Relaxed surfaces of Y3SiGa3 (Imm2)

Miller indices refer to the conventional cell with roughly a = 4.0 Å, b = 4.2 Å, c = 18.1 Å. A slab's termination, or an adsorbate's site, needn't be the most stable one. Unless it was free, the lattice is the bulk crystal's, which may come from another functional.

A (001) slab (3 Ga, 1 Si and 3 Y atoms), relaxed in RPBE with the first 4 atoms held:
7
Lattice="4.0771 0 0 0 4.2864 0 0 0 22.1141" pbc="T T F"
Y 0 0 6.504
Si 2.039 2.143 7.032
Ga 0 2.143 8.562
Y 2.039 0 9.759
Ga 0 2.143 11.027
Ga 2.039 2.143 12.564
Y 0 0 13.089

A (001) slab with CO added as an adsorbate (1 C, 6 Ga, 1 O, 2 Si and 6 Y atoms), relaxed in RPBE with the first 8 atoms held:
16
Lattice="4.0771 4.2864 0 -4.0771 4.2864 0 0 0 22.1141" pbc="T T F"
Y 0 0 6.504
Y 0 4.286 6.504
Si -2.039 2.143 7.032
Si 2.039 2.143 7.032
Ga 0 2.143 8.562
Ga 0 6.43 8.562
Y -2.039 4.286 9.759
Y 2.039 4.286 9.759
Ga -0.001 2.154 11.037
Ga 0.001 6.417 11.038
Ga 2.037 2.166 12.531
Ga 2.037 6.409 12.535
Y -4.034 4.29 13.181
Y -0.006 4.287 13.215
C -2.172 4.316 14.581
O -1.165 4.321 15.279

A (001) slab with CO added as an adsorbate (1 C, 6 Ga, 1 O, 2 Si and 6 Y atoms), relaxed in RPBE with the first 8 atoms held:
16
Lattice="4.0771 4.2864 0 -4.0771 4.2864 0 0 0 22.1141" pbc="T T F"
Y 0 0 6.529
Y 0 4.286 6.529
Ga -2.039 2.143 7.056
Ga 2.039 2.143 7.056
Ga 0 2.143 8.592
Ga 0 6.43 8.592
Y -2.039 4.286 9.856
Y 2.039 4.286 9.856
Ga 0 2.14 11.068
Ga 0 6.432 11.068
Si -2.034 2.201 12.532
Si -2.034 6.371 12.531
Y 3.982 4.286 13.237
Y 0.066 4.285 13.261
C 2.178 4.283 14.747
O 1.159 4.28 15.411
